Trigonal Na2MnF6 from first principles

This crystal was derived from Ag2MnF6 (C2/m; itself a constructed crystal) by replacing Ag by Na.

Method
Our DFT code relaxed the cell in PBEsol, with our DFT code's soft PAW datasets, plane waves to 420 eV, Gaussian smearing of 0.1 eV. That geometry also served for the hybrid HSE06 (our DFT code). A copy was also relaxed with the machine-learned potential PET-OMat-S.

Computing times, on virtual CPUs of a shared AMD EPYC server
Method | k-points | One run
PBEsol (our DFT code) | 6×6×6 | 51 s on 1 CPU
r2SCAN (Quantum ESPRESSO) | 6×6×6 | not given
MGGAC (VASP) | 6×6×6 | not given
SOGGA11-X (VASP) | 4×4×4 | not given
HSE06 (our DFT code) | 6×6×6 | 62 s on 6 CPUs
HSE06 (VASP) | 4×4×4 | not given
PET-OMat-S | n/a | under 1 s on 1 CPU
One run is the wall time to compute the 9-atom cell from scratch, at fixed geometry with those k-points, plus any analysis of its bands, orbitals and charges, which differs between methods.

The formation energy's elemental references include antiferromagnetic fcc Mn. Bulk Na2MnF6 was computed with parallel spins. At its relaxed geometry under PBEsol, the lower of two antiparallel starts ends within 15 meV per magnetic atom, so the true order is left open.

Structure
The crystal is trigonal, P-31m (No. 162), with a = 5.351 Å, c = 4.542 Å. Its sites are F 6k (0, 0.7210, 0.273); Mn 1b (0, 0, 1/2); Na 2c (1/3, 2/3, 0).

Properties
Property | PBEsol | HSE06 | PET-OMat-S
Band gap (eV) | 2.35 | 5.31 | n/a
Formation energy (eV/atom) | −2.604 | n/a | n/a
Spin moment per atom (μB) | 0.33 | 0.33 | n/a
Volume per atom (Å³) | 12.51 | n/a | 13.10
Bulk modulus (GPa) | 45 | n/a | 44
Shear modulus (GPa) | 24 | n/a | 25

In PBEsol the valence edge is mainly Mn d and F p; the conduction edge is mainly Mn d. SOGGA11-X typically makes a semiconductor's gap 1.6 eV too wide. The hybrid SOGGA11-X in the program VASP disagrees on the band gap, giving 7.86 eV. The Bethe-Salpeter method HSE06+BSE in the program VASP has no result, as its attraction between an electron and a hole came out nearly as large as the gap, or larger. PBEsol+DMFT in the program w2dynamics has no result, as its self-consistent loop didn't settle.

Stability
At 0 K, PBEsol finds a vibration that is very soft or unstable.